Relaxed surfaces of Ti2GaC (P63/mmc)

Miller indices refer to the conventional cell with roughly a = 3.1 Å, c = 13.4 Å. A slab's termination, or an adsorbate's site, needn't be the most stable one. Unless it was free, the lattice is the bulk crystal's, which may come from another functional.

A (10-12) slab (10 C, 10 Ga and 20 Ti atoms), relaxed in r2SCAN:
40
Lattice="3.068 0 0 0 14.3755 0 0 0 27.065" pbc="T T F"
Ti 0 4.167 7.522
Ga 0 1.595 8.31
Ti 1.534 13.729 8.311
C 1.534 5.087 8.429
C 0 12.363 8.531
Ti 1.534 11.007 9.034
Ga 0 8.629 9.177
Ti 0 5.872 9.707
Ti 1.534 3.408 9.833
Ga 1.534 0.783 10.706
Ti 0 12.818 10.67
C 0 4.226 11.048
C 1.534 11.44 11.087
Ga 1.534 7.66 11.36
Ti 0 10.065 11.492
Ti 0 2.518 12.303
Ti 1.534 4.981 12.254
Ga 0 14.221 13.107
Ti 1.534 11.851 13.15
C 1.534 3.259 13.533
C 0 10.447 13.533
Ti 1.534 9.042 13.915
Ga 0 6.673 13.958
Ti 1.534 1.537 14.811
Ti 0 4 14.762
Ti 0 10.829 15.573
Ga 1.534 13.234 15.705
C 0 2.292 16.017
C 1.534 9.453 15.978
Ga 1.534 5.735 16.359
Ti 0 8.076 16.395
Ti 1.534 3.11 17.232
Ti 0 0.646 17.358
Ga 0 12.265 17.888
Ti 1.534 9.887 18.031
C 0 8.531 18.534
C 1.534 1.432 18.636
Ga 0 4.923 18.755
Ti 1.534 7.165 18.754
Ti 0 2.352 19.543

A (10-13) slab (20 C, 20 Ga and 40 Ti atoms), relaxed in r2SCAN:
80
Lattice="6.1361 0 0 1.534 15.5549 0 0 0 26.1081" pbc="T T F"
C 6.137 5.483 7.463
Ti 3.069 3.794 8.35
Ti 6.135 3.751 8.351
C 1.53 12.831 8.423
C 4.606 12.829 8.426
Ti 3.069 14.217 8.428
Ti 6.135 14.214 8.424
Ti 1.482 6.204 8.547
Ti 4.655 6.204 8.547
Ga 1.635 8.998 8.451
Ga 4.497 8.999 8.451
Ti 3.067 11.415 8.705
Ti 6.136 11.393 8.697
Ga 3.07 0.947 8.762
Ga 6.134 0.902 8.826
C 1.539 4.367 9.588
C 4.597 4.368 9.587
Ga 3.068 7.677 10.52
Ga 6.136 7.715 10.455
Ti 1.539 2.471 10.567
Ti 4.597 2.471 10.567
Ti 1.531 12.922 10.609
Ti 4.605 12.92 10.609
C 3.068 11.497 10.8
C 6.137 11.478 10.789
Ti 3.069 4.912 10.941
Ti 6.136 4.892 10.966
Ti 1.541 10.06 10.971
Ti 4.595 10.06 10.971
Ga 3.078 15.249 10.989
Ga 6.126 15.248 10.989
C 3.068 3.022 11.912
C 6.136 3.014 11.915
Ti 3.067 1.119 12.864
Ti 6.137 1.117 12.861
Ga 1.528 6.318 12.863
Ga 4.608 6.319 12.859
Ti 3.068 11.555 12.902
Ti 6.136 11.553 12.891
C 1.534 10.109 13.054
C 4.602 10.109 13.054
Ti 1.533 3.545 13.247
Ti 4.603 3.544 13.245
Ti 3.068 8.665 13.217
Ti 6.136 8.663 13.206
Ga 1.54 13.9 13.245
Ga 4.596 13.898 13.249
C 1.534 1.649 14.194
C 4.602 1.64 14.197
Ga 3.079 4.969 15.119
Ga 6.126 4.968 15.119
Ti 1.527 10.158 15.137
Ti 4.609 10.157 15.137
Ti 3.068 15.325 15.142
Ti 6.136 15.305 15.167
C 3.067 8.739 15.319
C 6.137 8.721 15.308
Ti 3.073 2.191 15.541
Ti 6.131 2.192 15.541
Ti 1.537 7.295 15.499
Ti 4.599 7.298 15.499
Ga 6.136 12.54 15.588
Ga 3.068 12.502 15.653
C 3.073 0.294 16.521
C 6.131 0.295 16.521
Ga 4.6 3.716 17.346
Ga 1.536 3.76 17.282
Ti 3.068 8.824 17.411
Ti 6.137 8.803 17.403
Ti 1.586 14.013 17.561
Ti 4.55 14.013 17.561
Ti 3.069 6.003 17.684
Ti 6.135 6 17.68
C 1.538 7.387 17.685
C 4.598 7.389 17.682
Ga 1.433 11.219 17.657
Ga 4.707 11.219 17.658
Ti 1.535 0.911 17.757
Ti 4.602 0.869 17.758
C 3.067 14.734 18.645

A (30-32) slab (24 C, 24 Ga and 48 Ti atoms), relaxed in r2SCAN with the first 40 atoms held:
96
Lattice="3.068 0 0 0 40.4228 0 0 0 27.5808" pbc="T T F"
Ga 1.534 9.349 11.74
Ga 0 16.086 11.74
Ti 0 31.739 12.029
Ti 1.534 38.476 12.029
C 0 5.922 12.179
C 1.534 26.133 12.179
Ti 1.534 13.791 12.329
Ti 0 20.528 12.329
Ga 1.534 2.495 12.618
Ga 0 36.181 12.618
Ti 1.534 18.148 12.907
Ti 0 24.885 12.907
C 0 12.543 13.057
C 1.534 32.754 13.057
Ti 0 0.2 13.207
Ti 1.534 6.937 13.207
Ga 1.534 22.59 13.496
Ga 0 29.327 13.496
Ti 0 4.558 13.785
Ti 1.534 11.295 13.785
C 0 19.164 13.935
C 1.534 39.375 13.935
Ti 1.534 27.032 14.085
Ti 0 33.769 14.085
Ga 0 9 14.374
Ga 1.534 15.737 14.374
Ti 1.534 31.39 14.663
Ti 0 38.127 14.663
C 1.534 5.573 14.813
C 0 25.784 14.813
Ti 0 13.442 14.963
Ti 1.534 20.179 14.963
Ga 0 2.146 15.252
Ga 1.534 35.832 15.252
Ti 0 17.799 15.541
Ti 1.534 24.536 15.541
C 1.534 12.194 15.691
C 0 32.405 15.691
Ti 0 6.588 15.841
Ti 1.534 40.274 15.841
Ga 1.534 3.148 7.701
Ti 0 0.88 8.056
Ga 0 29.926 8.54
Ti 0 5.245 8.638
C 1.534 40.029 8.6
Ti 1.534 27.685 8.929
Ga 1.534 16.37 9.398
Ti 0 38.827 9.411
C 1.534 6.334 9.49
C 0 26.414 9.478
Ti 1.534 32.013 9.472
Ti 0 14.106 9.803
Ga 0 2.837 10.043
Ga 1.534 36.558 10.157
Ti 1.534 25.221 10.294
C 1.534 12.838 10.352
Ti 0 18.47 10.361
C 0 33.051 10.35
Ti 1.534 0.557 10.572
Ti 0 7.281 10.595
Ga 1.534 29.658 10.913
Ga 0 22.963 11.039
Ti 1.534 4.897 11.147
Ti 0 11.638 11.175
C 1.534 19.49 11.254
C 0 39.729 11.302
Ti 0 27.381 11.444
Ti 1.534 34.092 11.393
Ga 1.534 28.991 16.099
Ga 0 22.231 16.154
Ti 1.534 4.211 16.397
Ti 0 10.936 16.42
C 1.534 18.804 16.553
C 0 39.062 16.648
Ti 0 26.677 16.698
Ti 1.534 33.444 16.715
Ga 1.534 8.655 16.945
Ga 0 15.401 16.965
Ti 1.534 37.788 17.185
Ti 0 31.059 17.285
C 0 5.159 17.502
C 1.534 25.473 17.521
Ti 1.534 13.095 17.571
Ti 0 19.844 17.592
Ga 0 35.578 17.764
Ti 0 24.201 18.063
Ti 1.534 17.461 18.155
Ti 1.534 6.25 18.352
C 0 11.896 18.393
C 1.534 32.009 18.413
Ga 1.534 21.984 18.647
Ti 1.534 10.619 18.929
Ti 0 33.144 19.075
Ga 0 8.35 19.291
C 0 18.407 19.286
Ti 1.534 19.543 19.949

A (10-13) slab (10 C, 10 Ga and 20 Ti atoms), relaxed in r2SCAN with the first 16 atoms held:
40
Lattice="3.068 0 0 1.534 15.5549 0 0 0 25.172" pbc="T T F"
Ti 1.534 2.486 10.568
Ga 3.068 7.695 10.582
Ti 1.534 12.904 10.597
C 3.068 11.47 10.772
Ti 1.534 10.036 10.948
Ti 3.068 4.9 10.977
Ga 3.068 15.245 10.963
C 3.068 3.012 11.913
Ti 3.068 1.124 12.849
Ga 1.534 6.333 12.864
Ti 3.068 11.543 12.878
C 1.534 10.109 13.054
Ti 3.068 8.675 13.23
Ga 1.534 13.884 13.244
Ti 1.534 3.538 13.259
C 1.534 1.65 14.195
C 3.068 5.479 7.496
Ti 3.068 3.775 8.333
C 1.534 12.82 8.412
Ti 3.068 14.201 8.404
Ti 1.534 6.206 8.468
Ga 1.534 9.002 8.455
Ti 3.068 11.389 8.688
Ga 3.068 0.904 8.814
C 1.534 4.364 9.609
Ga 3.068 4.967 15.129
Ti 1.534 10.171 15.148
Ti 3.068 15.313 15.162
C 3.068 8.741 15.331
Ti 3.068 2.178 15.546
Ti 1.534 7.304 15.504
Ga 3.068 12.529 15.58
C 3.068 0.302 16.503
Ga 1.534 3.702 17.355
Ti 3.068 8.812 17.418
Ti 1.534 14.02 17.434
Ti 3.068 5.993 17.684
C 1.534 7.383 17.689
Ga 1.534 11.266 17.681
Ti 1.534 0.87 17.768

A (10-19) slab (16 C, 16 Ga and 32 Ti atoms), relaxed in r2SCAN with the first 25 atoms held:
64
Lattice="3.068 0 0 1.534 27.3907 0 0 0 27.8979" pbc="T T F"
C 3.068 1.875 11.993
Ti 3.068 12.307 12.508
Ga 1.534 21.451 12.533
Ti 1.534 3.204 12.558
C 3.068 14.41 12.641
Ga 1.534 7.369 12.749
Ti 1.534 25.616 12.724
Ti 3.068 16.513 12.774
C 3.068 26.946 13.289
Ti 1.534 9.987 13.804
Ga 3.068 19.131 13.829
Ti 3.068 0.885 13.853
C 1.534 12.09 13.937
Ga 3.068 5.049 14.045
Ti 3.068 23.296 14.02
Ti 1.534 14.194 14.069
C 1.534 24.626 14.584
Ti 3.068 7.668 15.099
Ga 1.534 16.812 15.124
Ti 3.068 25.956 15.149
C 3.068 9.771 15.232
Ga 1.534 2.73 15.34
Ti 1.534 20.976 15.315
Ti 3.068 11.874 15.365
C 3.068 22.306 15.88
Ga 3.068 3.19 7.438
Ti 3.068 7.501 7.582
C 1.534 8.84 8.048
Ga 1.534 1.15 8.649
Ti 3.068 10.061 8.74
Ti 1.534 5.116 8.799
Ga 3.068 13.773 9.197
C 3.068 6.472 9.357
Ti 3.068 16.835 9.925
Ti 1.534 7.798 9.977
C 3.068 18.723 10.034
Ga 1.534 26.07 9.983
Ti 3.068 2.858 10.171
Ga 1.534 11.78 10.201
C 1.534 4.201 10.703
Ti 3.068 5.535 11.245
Ti 1.534 14.589 11.241
Ti 1.534 18.879 11.237
C 1.534 16.714 11.312
Ga 3.068 23.809 11.283
Ti 1.534 0.529 11.404
Ga 3.068 9.595 11.505
Ga 3.068 14.828 16.157
Ti 1.534 5.34 16.395
Ti 1.534 23.636 16.441
Ti 3.068 18.694 16.502
Ga 3.068 0.398 16.646
C 1.534 7.456 16.553
Ti 1.534 9.549 16.646
C 1.534 19.919 17.212
Ti 3.068 3.003 17.652
Ti 3.068 21.266 17.671
C 3.068 5.133 17.844
Ga 3.068 25.58 17.918
Ti 3.068 7.221 17.954
Ti 1.534 0.729 18.97
C 1.534 2.78 19.064
Ti 1.534 4.846 19.251
Ti 3.068 2.589 20.438

A (10-18) slab (16 C, 16 Ga and 32 Ti atoms), relaxed in r2SCAN:
64
Lattice="3.068 0 0 0 25.1045 0 0 0 25.5866" pbc="T T F"
Ga 1.534 1.467 7.431
Ti 1.534 5.737 7.383
C 0 7.098 7.782
Ti 0 17.669 7.895
C 0 19.686 7.982
Ti 0 21.624 7.951
Ti 1.534 8.351 8.42
Ti 0 3.424 8.71
Ga 1.534 12.165 8.728
Ga 0 24.355 8.753
C 1.534 4.804 9.211
Ti 1.534 15.312 9.234
C 1.534 17.428 9.246
Ti 1.534 19.564 9.342
Ga 0 10.19 9.725
Ti 0 6.156 9.759
Ti 1.534 1.215 10.184
Ga 1.534 22.166 10.236
C 0 2.584 10.641
C 0 15.174 10.646
Ti 0 13.069 10.704
Ti 0 17.277 10.709
Ti 1.534 3.947 11.13
Ga 1.534 8.027 11.194
Ti 0 24.089 11.585
Ga 0 19.928 11.669
Ti 1.534 10.806 12.016
C 1.534 0.348 12.088
C 1.534 12.934 12.139
Ti 1.534 15.041 12.116
Ga 0 5.856 12.545
Ti 0 1.71 12.565
Ga 1.534 17.715 13.042
Ti 1.534 21.861 13.021
C 0 10.636 13.447
Ti 0 8.53 13.47
C 0 23.222 13.499
Ti 0 12.764 13.571
Ga 1.534 3.643 13.917
Ti 1.534 24.587 14.001
Ga 0 15.544 14.393
Ti 0 19.624 14.456
Ti 1.534 6.294 14.877
C 1.534 8.397 14.94
Ti 1.534 10.502 14.883
C 1.534 20.987 14.946
Ga 0 1.405 15.351
Ti 0 22.355 15.402
Ti 1.534 17.415 15.828
Ga 1.534 13.381 15.861
Ti 0 4.007 16.245
C 0 6.142 16.34
Ti 0 8.258 16.353
C 0 18.767 16.376
Ga 1.534 24.32 16.834
Ga 0 11.405 16.859
Ti 1.534 20.146 16.877
Ti 0 15.22 17.167
Ti 1.534 1.947 17.635
C 1.534 3.885 17.605
Ti 1.534 5.902 17.692
C 1.534 16.472 17.805
Ti 0 17.834 18.204
Ga 0 22.104 18.156

A (20-23) slab (18 C, 18 Ga and 36 Ti atoms), relaxed in r2SCAN with the first 25 atoms held:
72
Lattice="3.068 0 0 1.534 27.8785 0 0 0 27.4385" pbc="T T F"
C 3.068 25.599 11.708
Ti 1.534 5.721 12.246
Ga 3.068 14.987 12.238
Ti 1.534 24.252 12.23
C 1.534 18.44 12.344
Ti 3.068 3.28 12.442
Ti 1.534 12.627 12.458
Ga 3.068 21.893 12.45
C 3.068 11.28 12.981
Ga 3.068 0.668 13.511
Ti 1.534 9.933 13.503
Ti 3.068 19.281 13.519
C 1.534 4.121 13.617
Ga 3.068 7.574 13.723
Ti 1.534 16.839 13.715
Ti 3.068 26.187 13.731
C 1.534 24.84 14.254
Ti 3.068 4.961 14.792
Ga 1.534 14.227 14.784
Ti 3.068 23.493 14.776
C 3.068 17.68 14.89
Ti 1.534 2.52 14.988
Ti 3.068 11.868 15.005
Ga 1.534 21.133 14.996
C 1.534 10.521 15.527
Ti 3.068 4.682 7.621
Ga 3.068 2.076 8.536
C 1.534 5.699 8.453
Ti 1.534 18.118 8.844
Ti 3.068 27.682 8.762
C 1.534 26.335 9.088
Ti 3.068 6.459 9.719
C 3.068 19.102 9.677
Ti 3.068 25.02 9.701
Ga 1.534 15.592 9.813
Ti 1.534 4.02 9.907
Ti 3.068 13.339 10.015
Ga 1.534 22.636 10.075
C 1.534 12.002 10.359
Ti 1.534 19.984 10.894
Ga 1.534 1.428 10.996
Ti 3.068 10.688 10.982
C 3.068 4.887 11.092
Ga 1.534 8.314 11.209
Ti 3.068 17.532 11.197
Ti 1.534 26.949 11.189
Ti 3.068 9.181 16.048
Ti 1.534 18.57 16.045
Ga 3.068 27.808 16.139
C 3.068 3.36 16.157
Ga 1.534 6.83 16.256
Ti 3.068 16.12 16.332
Ti 1.534 25.413 16.252
C 3.068 24.08 16.788
Ga 3.068 13.48 17.149
Ti 1.534 4.279 17.306
Ti 1.534 22.738 17.33
Ti 1.534 11.117 17.533
C 1.534 17.007 17.506
Ga 3.068 20.426 17.472
Ti 3.068 1.843 17.628
C 3.068 9.807 18.148
Ga 1.534 27.052 18.423
Ti 1.534 8.468 18.496
Ti 3.068 17.895 18.539
Ga 3.068 6.224 18.662
C 1.534 2.725 18.842
Ti 3.068 24.704 18.787
C 1.534 23.404 19.416
Ti 3.068 3.717 19.666
Ga 1.534 19.794 19.801
Ti 3.068 22.058 19.751

A (10-15) slab (24 C, 24 Ga and 48 Ti atoms), relaxed in r2SCAN:
96
Lattice="6.1361 0 0 1.534 18.839 0 0 0 26.0032" pbc="T T F"
C 6.134 4.422 7.4
Ga 3.069 0.113 7.471
Ti 6.135 2.54 7.852
Ti 3.068 2.657 7.857
Ga 1.534 18.132 8.09
Ti 1.531 11.827 8.179
Ti 4.607 11.804 8.182
C 3.06 13.232 8.255
C 6.145 13.236 8.253
Ti 1.469 4.902 8.637
Ti 4.665 4.902 8.638
Ti 1.535 14.635 8.568
Ti 4.602 14.566 8.577
C 1.533 2.869 9.208
C 4.601 2.87 9.209
Ga 1.671 7.634 9.173
Ga 4.465 7.638 9.166
Ga 3.198 16.715 9.44
Ga 6.008 16.714 9.441
Ti 1.557 0.792 9.702
Ti 4.578 0.792 9.702
Ti 3.069 9.909 10.017
Ti 6.136 9.892 10.004
C 1.529 11.336 10.179
C 4.608 11.338 10.179
Ti 3.065 12.775 10.394
Ti 6.14 12.774 10.395
Ti 6.135 3.042 10.662
Ti 3.067 3.076 10.652
Ga 6.138 5.913 10.835
Ga 3.068 5.821 10.933
C 3.068 1.002 11.142
C 6.136 0.992 11.127
Ga 1.534 14.953 11.302
Ga 4.601 14.869 11.388
Ti 1.534 17.758 11.545
Ti 4.602 17.77 11.577
Ti 1.542 8.037 11.9
Ti 4.595 8.037 11.894
C 3.069 9.489 12.067
C 6.136 9.474 12.053
Ti 1.531 10.917 12.248
Ti 4.606 10.924 12.24
Ti 1.528 1.18 12.552
Ti 4.608 1.18 12.552
Ga 1.504 3.973 12.836
Ga 4.626 3.976 12.836
C 3.062 17.953 13.002
C 6.142 17.954 13.002
Ga 3.045 13.092 13.168
Ga 6.166 13.095 13.167
Ti 3.062 15.887 13.451
Ti 6.142 15.888 13.451
Ti 3.064 6.144 13.764
Ti 6.139 6.151 13.755
C 1.534 7.594 13.95
C 4.601 7.579 13.936
Ti 3.075 9.031 14.109
Ti 6.128 9.031 14.103
Ti 4.602 18.136 14.426
Ti 1.534 18.148 14.458
Ga 3.069 2.199 14.615
Ga 6.136 2.114 14.702
C 1.534 16.076 14.877
C 4.603 16.066 14.861
Ga 4.602 11.247 15.07
Ga 1.532 11.155 15.168
Ti 1.535 14.026 15.341
Ti 4.603 13.991 15.351
Ti 1.53 4.294 15.608
Ti 4.605 4.292 15.609
C 3.062 5.73 15.825
C 6.141 5.731 15.824
Ti 1.534 7.176 15.999
Ti 4.601 7.159 15.986
Ti 3.092 16.276 16.301
Ti 6.113 16.276 16.301
Ga 1.662 0.354 16.562
Ga 4.472 0.353 16.563
Ga 3.205 9.429 16.837
Ga 5.999 9.433 16.83
C 3.069 14.198 16.794
C 6.137 14.198 16.795
Ti 6.135 2.432 17.435
Ti 3.068 2.502 17.426
Ti 3.005 12.165 17.365
Ti 6.201 12.165 17.366
C 1.525 3.832 17.75
C 4.61 3.836 17.749
Ti 6.139 5.241 17.824
Ti 3.063 5.263 17.821
Ga 1.534 17.775 17.913
Ti 4.602 14.411 18.147
Ti 1.535 14.528 18.151
Ga 4.601 16.954 18.533
C 1.536 12.646 18.603
